Relaxed structures from a DFT study of an adatom of S on free-standing monolayer GaS

They can include metastable forms and reference structures, such as a clean host or a free molecule. Learned potentials proposed many of the starting structures, and made any amorphous part.

A slab (Ga72S73, charge -1, net moment 1 μB), relaxed in r2SCAN+rVV10:
145
Lattice="21.4627 0 0 -10.7314 18.5873 0 0 0 21" pbc="T T F"
S 0.002 2.042 6.784
S 3.569 2.061 6.827
S 7.153 2.068 6.807
S 10.734 2.066 6.81
S 14.316 2.068 6.812
S 17.9 2.062 6.836
S -1.791 5.157 6.833
S 1.792 5.163 6.821
S 5.368 5.16 6.806
S 8.946 5.165 6.808
S 12.523 5.164 6.811
S 16.099 5.159 6.814
S -3.577 8.261 6.81
S -0.001 8.263 6.806
S 3.578 8.263 6.803
S 7.157 8.263 6.81
S 10.734 8.263 6.811
S 14.31 8.262 6.816
S -5.366 11.36 6.81
S -1.79 11.359 6.811
S 1.788 11.358 6.809
S 5.365 11.358 6.803
S 8.949 11.364 6.812
S 12.518 11.363 6.815
S -7.161 14.459 6.834
S -3.576 14.456 6.807
S -0.001 14.457 6.809
S 3.574 14.455 6.805
S 7.155 14.453 6.821
S 10.736 14.471 6.837
S -8.964 17.569 6.787
S -5.365 17.558 6.823
S -1.787 17.554 6.804
S 1.787 17.554 6.804
S 5.363 17.557 6.821
S 8.964 17.566 6.796
Ga 7.151 0 7.88
Ga 14.311 -0.001 7.882
Ga -1.718 3.055 7.877
Ga 1.727 3.061 7.861
Ga 5.35 3.089 7.882
Ga 8.939 3.096 7.88
Ga 12.528 3.096 7.883
Ga 16.118 3.088 7.891
Ga -3.573 6.192 7.888
Ga 0.002 6.192 7.884
Ga 3.576 6.193 7.879
Ga 7.151 6.193 7.88
Ga 10.734 6.197 7.883
Ga 14.316 6.193 7.886
Ga -5.361 9.297 7.885
Ga -1.787 9.29 7.883
Ga 1.788 9.29 7.88
Ga 5.363 9.295 7.879
Ga 8.945 9.301 7.883
Ga 12.521 9.302 7.886
Ga -7.156 12.397 7.889
Ga -3.579 12.395 7.884
Ga -0.001 12.391 7.882
Ga 3.579 12.393 7.879
Ga 7.155 12.394 7.881
Ga 10.733 12.414 7.891
Ga -5.368 15.493 7.885
Ga -1.792 15.491 7.881
Ga 1.791 15.49 7.88
Ga 5.368 15.491 7.881
Ga -8.945 15.573 7.879
Ga 8.942 15.558 7.864
Ga -7.218 18.554 7.863
Ga 0 18.584 7.879
Ga 7.214 18.552 7.864
Ga 0.005 0.006 8.356
Ga 3.544 0.012 10.307
Ga 7.157 0.001 10.313
Ga 14.302 -0.002 10.315
Ga 17.899 0.012 10.307
Ga 1.783 3.065 10.305
Ga 5.366 3.099 10.317
Ga 8.942 3.097 10.317
Ga 12.526 3.097 10.32
Ga 16.106 3.095 10.327
Ga 19.696 3.056 10.325
Ga -3.575 6.196 10.321
Ga 0.002 6.19 10.319
Ga 3.579 6.198 10.312
Ga 7.153 6.195 10.317
Ga 10.734 6.197 10.319
Ga 14.314 6.194 10.323
Ga -5.36 9.297 10.322
Ga -1.786 9.29 10.321
Ga 1.787 9.29 10.318
Ga 5.362 9.294 10.315
Ga 8.945 9.299 10.32
Ga 12.521 9.299 10.323
Ga -7.153 12.394 10.321
Ga -3.579 12.395 10.322
Ga -0.001 12.391 10.318
Ga 3.578 12.392 10.317
Ga 7.15 12.386 10.314
Ga 10.733 12.4 10.327
Ga -5.37 15.495 10.32
Ga -1.793 15.49 10.319
Ga 1.79 15.489 10.318
Ga 5.368 15.49 10.316
Ga 8.96 15.494 10.307
Ga 12.494 15.529 10.327
Ga -0.001 18.583 10.316
S 3.584 2.07 11.396
S 7.159 2.067 11.393
S 10.733 2.065 11.388
S 14.308 2.064 11.396
S 17.887 2.062 11.408
S -1.794 5.163 11.38
S 1.803 5.165 11.373
S 5.369 5.166 11.393
S 8.945 5.164 11.391
S 12.52 5.164 11.394
S 16.098 5.164 11.401
S -3.576 8.264 11.398
S 0.002 8.262 11.396
S 3.579 8.263 11.392
S 7.154 8.262 11.388
S 10.732 8.261 11.394
S 14.311 8.262 11.393
S -5.363 11.359 11.398
S -1.788 11.359 11.392
S 1.788 11.358 11.389
S 5.361 11.353 11.393
S 8.942 11.358 11.396
S 12.521 11.358 11.401
S 7.15 14.44 11.378
S -7.157 14.452 11.381
S -3.576 14.458 11.397
S -0.001 14.457 11.39
S 3.574 14.455 11.392
S 10.729 14.459 11.409
S -5.358 17.566 11.375
S -1.786 17.555 11.393
S 1.782 17.553 11.394
S 5.349 17.559 11.378
S 8.768 17.453 11.539
S 0.021 2.253 11.585
S -8.773 17.48 11.588
Ga 10.715 18.581 12.035
S 10.352 18.384 14.216

A slab (Ga72S73, charge -1, net moment 1 μB), relaxed in r2SCAN+rVV10:
145
Lattice="21.4627 0 0 -10.7314 18.5873 0 0 0 21" pbc="T T F"
S 3.568 2.062 7.144
S 7.149 2.064 7.132
S 10.731 2.063 7.121
S 14.318 2.06 7.119
S 17.906 2.105 7.066
S -1.783 5.17 7.142
S 1.786 5.159 7.144
S 5.362 5.162 7.136
S 8.941 5.164 7.128
S 12.521 5.164 7.121
S 16.097 5.172 7.122
S -3.577 8.267 7.132
S 0.001 8.263 7.139
S 3.576 8.262 7.141
S 7.153 8.265 7.136
S 10.73 8.266 7.132
S 14.307 8.269 7.129
S -5.37 11.364 7.138
S -1.791 11.36 7.139
S 1.787 11.357 7.138
S 5.368 11.363 7.143
S 8.941 11.369 7.144
S 12.516 11.369 7.139
S 3.574 14.448 7.142
S -3.584 14.458 7.138
S -0.005 14.454 7.132
S 5.341 17.517 7.066
S -5.377 17.553 7.139
S -1.796 17.553 7.129
S 1.781 17.55 7.122
S -0.006 2.055 7.159
S -7.165 14.463 7.158
S 7.16 14.468 7.159
S 10.728 14.476 7.158
S -8.962 17.548 7.158
S 8.911 17.573 7.184
Ga 17.798 0.051 8.219
Ga 1.776 3.088 8.227
Ga 5.358 3.093 8.21
Ga 8.944 3.095 8.198
Ga 12.531 3.091 8.19
Ga 16.126 3.084 8.186
Ga 19.663 3.092 8.215
Ga -3.578 6.196 8.205
Ga -0.001 6.197 8.218
Ga 3.572 6.193 8.213
Ga 7.153 6.197 8.206
Ga 10.735 6.196 8.199
Ga 14.313 6.197 8.198
Ga -5.367 9.296 8.207
Ga -1.79 9.293 8.211
Ga 1.787 9.295 8.215
Ga 5.365 9.3 8.213
Ga 8.943 9.303 8.21
Ga 12.519 9.303 8.206
Ga -3.581 12.394 8.213
Ga 0 12.393 8.211
Ga 3.576 12.392 8.217
Ga 7.156 12.407 8.227
Ga 10.726 12.412 8.222
Ga 14.303 12.396 8.22
Ga -5.372 15.491 8.22
Ga -1.792 15.489 8.207
Ga 1.788 15.49 8.205
Ga 5.365 15.502 8.215
Ga -7.175 18.581 8.222
Ga -3.586 18.583 8.206
Ga 0.002 18.583 8.198
Ga 3.604 18.57 8.186
Ga 8.937 15.515 8.27
Ga 12.507 15.497 8.251
Ga 10.706 18.58 8.27
Ga 5.359 3.093 10.646
Ga 8.947 3.094 10.635
Ga 12.533 3.09 10.625
Ga 16.131 3.064 10.621
Ga 7.154 6.196 10.642
Ga 10.737 6.194 10.635
Ga 14.317 6.19 10.634
Ga 17.883 6.19 10.642
Ga -5.365 9.293 10.645
Ga -1.79 9.291 10.649
Ga 8.944 9.302 10.646
Ga 12.522 9.299 10.643
Ga 0.001 12.394 10.649
Ga -1.788 15.49 10.645
Ga 1.793 15.494 10.641
Ga -3.58 18.583 10.643
Ga 0.009 18.582 10.634
Ga 3.624 18.575 10.621
Ga 1.774 3.084 10.662
Ga 19.666 3.076 10.658
Ga -0.002 6.192 10.653
Ga 3.572 6.193 10.65
Ga 1.786 9.295 10.652
Ga 5.365 9.3 10.65
Ga -7.157 12.394 10.657
Ga -3.579 12.392 10.65
Ga 3.579 12.395 10.653
Ga 7.16 12.412 10.662
Ga 10.728 12.417 10.656
Ga -5.369 15.491 10.656
Ga 5.381 15.508 10.658
Ga 8.949 15.526 10.715
Ga 12.503 15.499 10.696
Ga 7.219 18.55 10.662
Ga -7.178 18.578 10.656
Ga 10.703 18.564 10.715
S -0.003 2.074 11.748
S 3.579 2.065 11.725
S 7.158 2.065 11.712
S 10.738 2.065 11.703
S 14.319 2.059 11.687
S 17.886 2.06 11.735
S -1.792 5.165 11.715
S 1.789 5.165 11.727
S 5.368 5.163 11.717
S 8.946 5.161 11.708
S 12.524 5.157 11.703
S 16.096 5.155 11.702
S -3.579 8.259 11.718
S -0.002 8.263 11.724
S 3.577 8.261 11.722
S 7.156 8.26 11.717
S 10.733 8.257 11.712
S 14.308 8.257 11.712
S -5.364 11.355 11.723
S -1.788 11.359 11.72
S 1.786 11.36 11.724
S 5.365 11.358 11.727
S 8.944 11.358 11.725
S 12.52 11.354 11.722
S -7.145 14.452 11.734
S -3.573 14.457 11.722
S 0.001 14.459 11.718
S 3.574 14.459 11.715
S 7.145 14.455 11.748
S -5.362 17.558 11.722
S -1.785 17.557 11.712
S 1.796 17.56 11.701
S 5.37 17.557 11.734
S 10.739 14.438 11.77
S -8.923 17.557 11.77
S 9.042 17.498 12.011
S 9.53 17.218 13.934

A slab (Ga72S73, charge -1, net moment 1 μB), relaxed in r2SCAN+rVV10:
145
Lattice="21.4627 0 0 -10.7314 18.5873 0 0 0 21" pbc="T T F"
S 10.73 2.067 7.538
S 5.356 5.136 7.529
S 8.938 5.147 7.517
S 12.525 5.146 7.517
S 16.108 5.133 7.528
S 7.146 8.238 7.488
S 10.732 8.238 7.481
S 14.317 8.237 7.488
S -3.565 8.255 7.484
S 0.001 8.262 7.506
S 3.566 8.256 7.484
S 8.937 11.342 7.464
S 12.524 11.341 7.464
S -5.355 11.351 7.468
S -1.786 11.367 7.492
S 1.785 11.367 7.493
S 5.354 11.353 7.468
S -7.137 14.448 7.47
S 7.137 14.45 7.475
S 10.728 14.448 7.46
S -3.578 14.472 7.503
S -0.002 14.474 7.505
S 3.575 14.471 7.505
S -5.378 17.574 7.549
S -1.796 17.571 7.528
S 1.791 17.57 7.528
S 7.124 2.069 7.562
S 14.336 2.067 7.562
S 17.94 2.067 7.643
S -1.769 5.128 7.608
S 1.772 5.122 7.624
S -8.934 17.561 7.562
S 5.375 17.571 7.552
S 8.935 17.564 7.572
S 0.001 1.992 7.731
S 3.516 2.076 7.655
Ga -5.358 9.289 8.549
Ga 5.359 9.291 8.549
Ga 8.941 9.281 8.546
Ga 12.523 9.281 8.546
Ga -7.15 12.385 8.537
Ga 7.149 12.385 8.538
Ga 10.731 12.386 8.532
Ga 7.143 -0.001 8.623
Ga 10.729 0.001 8.606
Ga 8.931 3.091 8.611
Ga 12.53 3.09 8.611
Ga -3.579 6.198 8.589
Ga -0.002 6.22 8.638
Ga 3.583 6.202 8.592
Ga 7.144 6.181 8.585
Ga 10.732 6.183 8.578
Ga 14.321 6.178 8.585
Ga -1.789 9.299 8.57
Ga 1.788 9.299 8.571
Ga -3.582 12.397 8.558
Ga -0.001 12.403 8.568
Ga 3.581 12.397 8.559
Ga -5.379 15.492 8.583
Ga -1.793 15.499 8.586
Ga 1.79 15.499 8.587
Ga 5.375 15.491 8.587
Ga 8.94 15.473 8.559
Ga 12.522 15.471 8.552
Ga 3.584 18.585 8.623
Ga 5.333 3.094 8.662
Ga 16.131 3.09 8.659
Ga -7.175 18.57 8.67
Ga 7.172 18.57 8.674
Ga -1.744 3.08 8.787
Ga 1.732 3.077 8.8
Ga 10.733 18.473 8.858
Ga 10.728 -0.001 11.043
Ga 8.93 3.091 11.048
Ga 12.532 3.091 11.048
Ga 7.149 6.186 11.023
Ga 10.733 6.186 11.014
Ga 14.318 6.183 11.022
Ga -3.606 6.258 11.012
Ga 3.619 6.276 11.013
Ga -5.37 9.31 10.985
Ga -1.798 9.327 11.009
Ga 1.796 9.328 11.01
Ga 5.373 9.317 10.985
Ga 8.944 9.281 10.982
Ga 12.521 9.28 10.982
Ga -3.587 12.404 10.995
Ga -0.002 12.412 11.004
Ga 3.584 12.404 10.997
Ga 7.148 12.375 10.974
Ga 10.731 12.371 10.969
Ga 14.314 12.375 10.973
Ga 8.933 15.429 10.983
Ga 12.526 15.43 10.976
Ga -5.382 15.485 11.024
Ga -1.795 15.499 11.023
Ga 1.789 15.498 11.024
Ga 5.376 15.483 11.027
Ga 5.314 3.095 11.098
Ga 16.153 3.09 11.097
Ga -0.004 6.284 11.066
Ga -7.193 18.556 11.106
Ga -3.59 18.585 11.058
Ga 3.581 18.584 11.058
Ga 7.179 18.553 11.111
Ga -1.704 3.112 11.245
Ga 1.729 3.171 11.262
Ga -0.032 0.057 11.375
S 8.941 11.34 12.045
S 12.522 11.34 12.044
S 7.144 2.066 12.134
S 10.73 2.066 12.116
S 14.317 2.065 12.133
S 5.364 5.19 12.125
S 8.945 5.168 12.101
S 12.52 5.167 12.101
S 16.104 5.185 12.122
S -1.84 5.324 12.119
S 1.85 5.358 12.129
S -3.597 8.321 12.087
S 3.602 8.332 12.091
S 7.154 8.268 12.064
S 10.732 8.258 12.067
S 14.31 8.264 12.064
S -0.001 8.353 12.113
S -5.37 11.36 12.064
S -1.796 11.392 12.075
S 1.792 11.392 12.075
S 5.369 11.363 12.066
S -7.144 14.399 12.073
S 7.139 14.397 12.077
S 10.731 14.404 12.057
S -3.58 14.456 12.084
S -0.003 14.466 12.09
S 3.573 14.455 12.086
S -8.881 17.385 12.14
S -5.354 17.534 12.131
S 5.341 17.53 12.134
S -1.788 17.553 12.115
S 1.78 17.552 12.116
S 3.548 2.046 12.207
S 17.914 2.04 12.209
S 8.857 17.378 12.161
S 0.016 2.953 12.888
S 0.048 1.044 13.54

A slab (Ga72S73, charge -1, net moment 1 μB), relaxed in HSE06:
145
Lattice="21.5908 0 0 -10.7954 18.6982 0 0 0 21" pbc="T T F"
S 0 2.069 6.747
S -9.005 17.664 6.747
S 3.59 2.073 6.807
S 7.196 2.08 6.787
S 10.797 2.078 6.792
S 14.399 2.08 6.793
S 18.005 2.073 6.817
S -1.803 5.192 6.812
S 1.804 5.197 6.803
S 5.399 5.192 6.787
S 8.998 5.195 6.79
S 12.597 5.195 6.792
S 16.195 5.19 6.795
S -3.599 8.311 6.792
S -0.002 8.313 6.788
S 3.598 8.313 6.786
S 7.198 8.312 6.792
S 10.797 8.312 6.792
S 14.395 8.311 6.797
S -5.398 11.426 6.792
S -1.802 11.426 6.793
S 1.797 11.426 6.791
S 5.394 11.425 6.786
S 9 11.43 6.793
S 12.592 11.43 6.795
S -7.201 14.541 6.812
S -3.597 14.541 6.788
S -0.003 14.542 6.791
S 3.592 14.54 6.786
S 7.194 14.537 6.803
S 10.797 14.557 6.817
S -5.394 17.662 6.803
S -1.798 17.658 6.786
S 1.795 17.658 6.786
S 5.391 17.661 6.802
S 9.003 17.664 6.758
Ga -1.727 3.075 7.842
Ga 1.733 3.079 7.828
Ga -8.997 15.665 7.842
Ga 8.992 15.654 7.832
Ga -7.263 18.66 7.828
Ga 7.257 18.659 7.832
Ga 7.194 0 7.853
Ga 14.394 -0.002 7.855
Ga 5.382 3.107 7.852
Ga 8.992 3.114 7.853
Ga 12.602 3.114 7.856
Ga 16.212 3.106 7.861
Ga -3.595 6.23 7.861
Ga 0.001 6.229 7.856
Ga 3.597 6.231 7.853
Ga 7.193 6.23 7.853
Ga 10.797 6.234 7.856
Ga 14.401 6.229 7.859
Ga -1.799 9.346 7.857
Ga 1.797 9.346 7.854
Ga -5.394 9.351 7.859
Ga 5.394 9.351 7.853
Ga 8.998 9.356 7.856
Ga 12.595 9.357 7.858
Ga -7.198 12.47 7.861
Ga -3.602 12.468 7.857
Ga -0.002 12.465 7.856
Ga 3.598 12.466 7.853
Ga 7.196 12.467 7.855
Ga 10.796 12.487 7.861
Ga -5.401 15.584 7.856
Ga -1.804 15.582 7.854
Ga 1.799 15.582 7.853
Ga 5.397 15.582 7.853
Ga -0.001 18.694 7.853
Ga 0.006 0.004 8.32
Ga 3.561 0.01 10.298
Ga 7.197 0 10.31
Ga 18.009 0.009 10.301
Ga 1.79 3.08 10.298
Ga 5.399 3.117 10.311
Ga 8.994 3.115 10.314
Ga 12.599 3.115 10.317
Ga 16.198 3.114 10.32
Ga 19.812 3.075 10.316
Ga -3.596 6.232 10.318
Ga 0.002 6.226 10.315
Ga 3.599 6.234 10.31
Ga 7.195 6.232 10.314
Ga 10.797 6.234 10.316
Ga 14.399 6.231 10.32
Ga -1.798 9.345 10.319
Ga 1.797 9.345 10.316
Ga 5.393 9.35 10.314
Ga -5.393 9.352 10.32
Ga 8.997 9.354 10.317
Ga 12.596 9.354 10.319
Ga -7.197 12.468 10.318
Ga -3.601 12.469 10.319
Ga -0.002 12.465 10.316
Ga 3.598 12.466 10.315
Ga 7.191 12.461 10.312
Ga 10.796 12.47 10.32
Ga -5.403 15.587 10.315
Ga -1.805 15.582 10.316
Ga 1.799 15.581 10.315
Ga 5.398 15.582 10.312
Ga 9.012 15.593 10.301
Ga 12.568 15.62 10.316
Ga -0.003 18.694 10.314
Ga 3.591 18.696 10.312
S 3.604 2.081 11.377
S 7.2 2.079 11.381
S 10.795 2.077 11.377
S 14.392 2.076 11.384
S 17.992 2.075 11.388
S -1.805 5.191 11.367
S 1.811 5.192 11.361
S 5.401 5.196 11.381
S 8.997 5.195 11.379
S 12.594 5.194 11.382
S 16.193 5.194 11.389
S -3.598 8.312 11.387
S 0 8.31 11.385
S 3.598 8.312 11.382
S 7.196 8.311 11.377
S 10.795 8.31 11.382
S 14.395 8.311 11.382
S -5.396 11.426 11.387
S -1.8 11.426 11.381
S 1.797 11.426 11.379
S 5.392 11.422 11.383
S 8.994 11.426 11.384
S 12.594 11.426 11.389
S -7.202 14.54 11.367
S -3.599 14.544 11.385
S -0.003 14.542 11.379
S 3.594 14.541 11.382
S 7.193 14.529 11.365
S 10.792 14.544 11.389
S -5.395 17.67 11.361
S -1.799 17.659 11.382
S 1.792 17.657 11.383
S 5.383 17.664 11.365
S 8.824 17.56 11.541
S 0.017 2.256 11.571
S -8.833 17.584 11.572
Ga 10.779 18.689 12.044
S 10.503 18.529 14.253

A slab (Ga72S73, charge -1, net moment 1 μB), relaxed in HSE06:
145
Lattice="21.5908 0 0 -10.7954 18.6982 0 0 0 21" pbc="T T F"
S 18.015 2.119 7.049
S 5.373 17.619 7.049
S 3.588 2.074 7.124
S 7.192 2.077 7.11
S 10.796 2.076 7.101
S 14.404 2.072 7.1
S -1.793 5.201 7.122
S 1.796 5.188 7.122
S 5.394 5.193 7.114
S 8.995 5.195 7.107
S 12.596 5.195 7.101
S 16.193 5.202 7.103
S -3.599 8.316 7.107
S 0.001 8.312 7.113
S 3.598 8.311 7.117
S 7.196 8.314 7.114
S 10.794 8.315 7.11
S 14.391 8.318 7.106
S -5.403 11.432 7.112
S -1.802 11.428 7.112
S 1.798 11.425 7.113
S 5.401 11.433 7.123
S 8.994 11.438 7.124
S 12.588 11.439 7.118
S -3.606 14.545 7.112
S -0.005 14.541 7.107
S 3.596 14.534 7.121
S -7.21 14.551 7.134
S -5.412 17.659 7.117
S -1.807 17.658 7.106
S 1.793 17.656 7.103
S -0.008 2.062 7.153
S 7.206 14.558 7.154
S 10.786 14.568 7.151
S -9.022 17.655 7.15
S 8.959 17.681 7.181
Ga 17.894 0.057 8.205
Ga 1.787 3.107 8.202
Ga 5.39 3.111 8.18
Ga 8.998 3.113 8.169
Ga 12.607 3.109 8.162
Ga 16.223 3.099 8.16
Ga 19.779 3.113 8.192
Ga -3.6 6.233 8.175
Ga -0.001 6.235 8.186
Ga 3.593 6.23 8.182
Ga 7.196 6.234 8.175
Ga 10.799 6.233 8.169
Ga 14.399 6.234 8.168
Ga -1.801 9.349 8.176
Ga -5.399 9.352 8.173
Ga 1.797 9.35 8.181
Ga 5.397 9.355 8.182
Ga 8.997 9.359 8.18
Ga 12.594 9.359 8.175
Ga -7.202 12.471 8.186
Ga -3.603 12.468 8.176
Ga -0.001 12.467 8.176
Ga 3.596 12.465 8.187
Ga 7.199 12.481 8.202
Ga 10.789 12.487 8.197
Ga -5.405 15.584 8.186
Ga -1.803 15.582 8.173
Ga 1.798 15.583 8.174
Ga 5.394 15.595 8.192
Ga 12.583 15.589 8.228
Ga -7.218 18.693 8.196
Ga -3.607 18.694 8.175
Ga 0.002 18.693 8.168
Ga 3.628 18.681 8.16
Ga 8.988 15.616 8.262
Ga 10.762 18.688 8.262
Ga 5.392 3.111 10.64
Ga 9.001 3.113 10.63
Ga 12.609 3.108 10.622
Ga 16.227 3.081 10.619
Ga -0.002 6.229 10.646
Ga 3.594 6.231 10.642
Ga 7.197 6.233 10.636
Ga 10.801 6.23 10.63
Ga 14.403 6.227 10.629
Ga 17.989 6.227 10.635
Ga -5.397 9.348 10.635
Ga -1.801 9.347 10.637
Ga 1.797 9.35 10.642
Ga 5.397 9.354 10.643
Ga 8.998 9.357 10.641
Ga 12.598 9.353 10.635
Ga -7.199 12.467 10.647
Ga -3.6 12.466 10.638
Ga 0.001 12.468 10.637
Ga 3.6 12.469 10.646
Ga -5.4 15.583 10.647
Ga -1.798 15.582 10.635
Ga 1.803 15.587 10.635
Ga -3.6 18.694 10.635
Ga 0.01 18.693 10.628
Ga 3.646 18.687 10.618
Ga 1.786 3.103 10.66
Ga 19.782 3.094 10.659
Ga 7.202 12.483 10.66
Ga 10.793 12.487 10.655
Ga 5.412 15.602 10.659
Ga 9.006 15.618 10.735
Ga 12.581 15.59 10.695
Ga -7.217 18.689 10.654
Ga 7.258 18.663 10.672
Ga 10.769 18.672 10.734
S -0.001 2.092 11.741
S 3.603 2.078 11.714
S 7.202 2.077 11.697
S 10.802 2.077 11.689
S 14.404 2.072 11.677
S 17.991 2.079 11.731
S -1.802 5.199 11.702
S 1.801 5.198 11.712
S 5.4 5.194 11.702
S 9 5.192 11.694
S 12.598 5.189 11.689
S 16.192 5.187 11.688
S -3.6 8.31 11.7
S -0.002 8.313 11.706
S 3.598 8.311 11.705
S 7.198 8.308 11.702
S 10.798 8.306 11.697
S 14.395 8.307 11.696
S -5.394 11.423 11.703
S -1.799 11.427 11.7
S 1.795 11.427 11.706
S 5.395 11.423 11.713
S 8.998 11.423 11.714
S 12.597 11.419 11.707
S -7.184 14.536 11.72
S -3.593 14.542 11.703
S -0.001 14.544 11.7
S 3.593 14.543 11.702
S 7.184 14.537 11.741
S -5.39 17.661 11.706
S -1.795 17.66 11.696
S 1.804 17.664 11.688
S 5.396 17.66 11.731
S 10.809 14.518 11.763
S -8.967 17.659 11.763
S 9.109 17.594 12.034
S 9.601 17.309 13.951

A slab (Ga72S73, charge -2), relaxed in r2SCAN+rVV10:
145
Lattice="21.4627 0 0 -10.7314 18.5873 0 0 0 21" pbc="T T F"
S 17.901 2.122 6.88
S 5.324 17.514 6.88
S 3.555 2.064 7.01
S 7.139 2.067 6.995
S 10.724 2.067 6.976
S 14.314 2.062 6.967
S -1.784 5.17 6.999
S 1.778 5.151 7.015
S 5.355 5.164 7.002
S 8.933 5.169 6.988
S 12.515 5.169 6.976
S 16.09 5.181 6.976
S -3.581 8.271 6.987
S -0.002 8.263 7
S 3.573 8.264 7.006
S 7.148 8.27 7.002
S 10.722 8.274 6.995
S 14.3 8.275 6.985
S -5.377 11.37 6.999
S -1.795 11.363 6.996
S 1.786 11.36 7
S 5.372 11.375 7.015
S 8.933 11.379 7.01
S 12.51 11.378 7.001
S -7.176 14.47 7.026
S -3.592 14.461 6.999
S -0.011 14.455 6.987
S 3.574 14.45 6.999
S -5.387 17.554 7.002
S -1.805 17.556 6.985
S 1.77 17.553 6.976
S -0.016 2.021 7.079
S 7.185 14.493 7.079
S 10.71 14.495 7.077
S -8.986 17.554 7.077
S 8.907 17.575 7.081
Ga 12.534 3.09 8.04
Ga 16.141 3.079 8.028
Ga 3.616 18.559 8.028
Ga 17.758 0.074 8.123
Ga 1.759 3.076 8.111
Ga 5.341 3.091 8.075
Ga 8.938 3.096 8.056
Ga 19.639 3.08 8.081
Ga -0.01 6.192 8.082
Ga 3.561 6.191 8.079
Ga 7.145 6.201 8.068
Ga 10.731 6.201 8.056
Ga 14.31 6.201 8.053
Ga 17.883 6.194 8.058
Ga -1.794 9.295 8.068
Ga 1.782 9.298 8.076
Ga 5.362 9.31 8.079
Ga 8.937 9.319 8.075
Ga 12.515 9.314 8.066
Ga 16.091 9.3 8.063
Ga -3.587 12.397 8.071
Ga -0.003 12.396 8.068
Ga 3.576 12.403 8.082
Ga 7.159 12.429 8.111
Ga 10.72 12.423 8.099
Ga 14.295 12.407 8.087
Ga -5.386 15.494 8.087
Ga -1.797 15.492 8.063
Ga 1.789 15.493 8.059
Ga 5.364 15.529 8.081
Ga -7.186 18.582 8.099
Ga -3.597 18.582 8.066
Ga -0.003 18.584 8.053
Ga 12.502 15.5 8.162
Ga 8.945 15.571 8.26
Ga 10.662 18.545 8.26
Ga 16.166 3.037 10.467
Ga 1.751 3.064 10.544
Ga 5.343 3.089 10.512
Ga 8.945 3.094 10.493
Ga 12.544 3.084 10.475
Ga 19.644 3.067 10.529
Ga -0.012 6.188 10.517
Ga 3.56 6.192 10.515
Ga 7.148 6.2 10.504
Ga 10.736 6.196 10.493
Ga 14.319 6.187 10.488
Ga 17.879 6.188 10.496
Ga -1.794 9.292 10.505
Ga 1.781 9.298 10.513
Ga 5.361 9.31 10.515
Ga 8.939 9.318 10.512
Ga 12.521 9.308 10.502
Ga 16.094 9.294 10.5
Ga -3.583 12.395 10.508
Ga -0.002 12.398 10.505
Ga 3.579 12.406 10.517
Ga 7.165 12.441 10.544
Ga 10.719 12.44 10.528
Ga 14.299 12.403 10.525
Ga -5.38 15.493 10.525
Ga -1.79 15.493 10.5
Ga 1.793 15.499 10.496
Ga 5.378 15.532 10.529
Ga -7.203 18.574 10.528
Ga -3.589 18.58 10.502
Ga 0.013 18.582 10.488
Ga 3.665 18.558 10.467
Ga 12.492 15.506 10.607
Ga 7.463 18.411 10.554
Ga 8.919 15.758 10.746
Ga 10.484 18.474 10.746
S 14.328 2.054 11.523
S 16.093 5.149 11.546
S 1.8 17.566 11.546
S 17.889 2.029 11.579
S -0.027 2.087 11.627
S 3.575 2.067 11.601
S 7.156 2.067 11.567
S 10.74 2.068 11.554
S -1.803 5.174 11.576
S 1.781 5.168 11.592
S 5.363 5.165 11.578
S 8.943 5.163 11.565
S 12.522 5.155 11.554
S -3.583 8.262 11.571
S -0.007 8.267 11.583
S 3.571 8.265 11.582
S 7.151 8.262 11.578
S 10.731 8.259 11.567
S 14.306 8.255 11.566
S -5.363 11.353 11.579
S -1.791 11.361 11.575
S 1.78 11.363 11.583
S 5.358 11.363 11.592
S 8.941 11.36 11.601
S 12.518 11.351 11.584
S -7.132 14.444 11.617
S 10.742 14.423 11.65
S -3.571 14.458 11.579
S -0.004 14.462 11.571
S 3.562 14.464 11.577
S 7.123 14.469 11.627
S -8.909 17.563 11.649
S -5.36 17.56 11.584
S -1.784 17.56 11.566
S 5.4 17.57 11.579
S 9.239 17.383 12.464
S 10.199 16.822 14.12
